Relaxed point defects in Gd16Si8O37 (P1)

Each is one defect in a periodic cell, named by the atoms that it adds and removes. Nearby atoms may have rearranged, and its site needn't be the most stable one. Unless it was free, the lattice is the bulk crystal's, which may come from another functional.

One Si vacancy (Gd32O74Si15, net moment 26 μB), relaxed in r2SCAN:
121
Lattice="-6.6656 9.3989 0.0036 -13.3623 7.86 9.3133 -7.8521 26.7046 9.2801" pbc="T T T"
Si -1.191 1.607 0.526
O -4.096 4.758 1.26
O -6.873 10.857 1.9
O -7.891 14.824 2.314
Gd -7.191 8.417 2.428
O -4.831 9.548 2.676
O -5.143 6.975 2.998
Gd -9.443 13.208 2.965
Si -4.067 8.191 3.05
Gd -5.879 11.337 3.95
O -11.553 13.48 4.007
O -7.112 5.864 4.103
Gd -7.986 16.562 4.166
O -8.057 12.053 4.415
O -7.113 9.312 4.561
O -10.202 17.445 4.603
O -9.243 14.734 4.785
Gd -9.277 10.206 5.015
Gd -11.48 15.431 5.203
O -10.039 20.8 5.245
O -5.704 13.205 5.289
Si -7.877 5.323 5.394
Si -5.081 14.724 5.399
O -9.176 6.239 5.768
O -6.409 15.595 5.809
O -10.657 8.656 5.934
O -7.933 18.063 5.935
Si -13.255 18.544 6.112
Gd -7.922 13.53 6.165
O -12.189 19.771 6.172
O -12.464 17.208 6.464
O -10.571 23.886 6.548
O -13.409 14.54 6.578
Gd -10.115 18.37 6.679
O -9.526 11.891 6.92
O -14.596 18.81 7.004
O -11.824 28.139 7.011
Gd -13.96 12.245 7.22
Gd -11.216 21.558 7.198
O -10.481 15.868 7.268
Gd -16.145 17.115 7.698
Gd -13.414 26.586 7.694
O -11.941 10.865 7.801
Si -10.931 12.239 7.818
O -13.352 21.985 7.916
O -14.705 24.473 8.129
O -17.412 15.091 8.159
O -18.454 17.407 8.49
Gd -9.788 24.856 8.54
Si -16.089 25.252 8.507
Gd -12.502 15.238 8.614
O -15.622 26.827 8.583
O -11.041 19.43 8.682
Gd -12.181 29.97 8.724
Gd -14.846 20.504 8.835
O -14.677 15.98 9.027
O -11.94 25.429 8.99
O -10.94 22.772 9.114
O -13.736 13.286 9.227
O -16.963 21.28 9.368
O -16.027 18.584 9.489
O -13.25 28.041 9.473
Gd -13.164 23.543 9.629
Gd -15.898 14.083 9.683
O -12.32 17.215 9.82
O -16.826 24.671 9.797
O -9.59 26.682 9.847
O -14.054 34.136 9.784
Si -11.832 18.786 9.936
Gd -18.164 19.268 9.985
Gd -15.381 28.71 9.99
O -13.225 19.563 10.297
O -10.48 29.022 10.313
O -14.604 22.045 10.564
Si -17.112 31.994 10.677
Gd -14.512 17.46 10.808
Si -19.82 22.34 10.795
Gd -11.736 26.962 10.772
O -18.871 23.725 10.914
O -16.258 30.682 10.944
O -16.145 33.276 10.859
O -17.486 28.093 11.207
Gd -16.781 22.428 11.338
Gd -14.069 31.778 11.361
O -16.065 15.799 11.504
O -13.306 25.224 11.456
O -18.488 32.126 11.543
Gd -17.829 25.638 11.795
O -15.439 26.834 11.973
O -14.434 29.4 12.041
O -17.289 20.038 12.057
O -15.727 24.27 12.278
Si -14.655 25.493 12.33
Gd -20.044 30.496 12.289
O -19.984 25.979 12.542
O -17.244 35.419 12.529
O -21.458 28.413 12.718
O -18.646 37.82 12.734
Gd -16.455 28.62 13.239
Si -22.777 29.256 13.202
Si -19.978 38.646 13.204
O -22.185 30.79 13.256
O -17.704 23.194 13.434
Gd -18.595 33.839 13.447
O -18.628 29.331 13.598
O -17.662 26.593 13.905
O -20.788 34.75 13.888
O -19.852 32.021 14.01
Gd -19.888 27.583 14.432
Gd -22.057 32.733 14.473
O -20.659 38.013 14.509
O -16.323 30.499 14.575
Gd -18.561 30.759 15.485
Si -23.821 35.809 15.463
O -22.767 37.05 15.573
O -23.004 34.475 15.836
Gd -20.656 35.832 15.904
O -19.81 29.11 16.109
O -21.093 32.851 16.556
O -23.93 39.331 17.233
Si -26.699 42.5 17.766
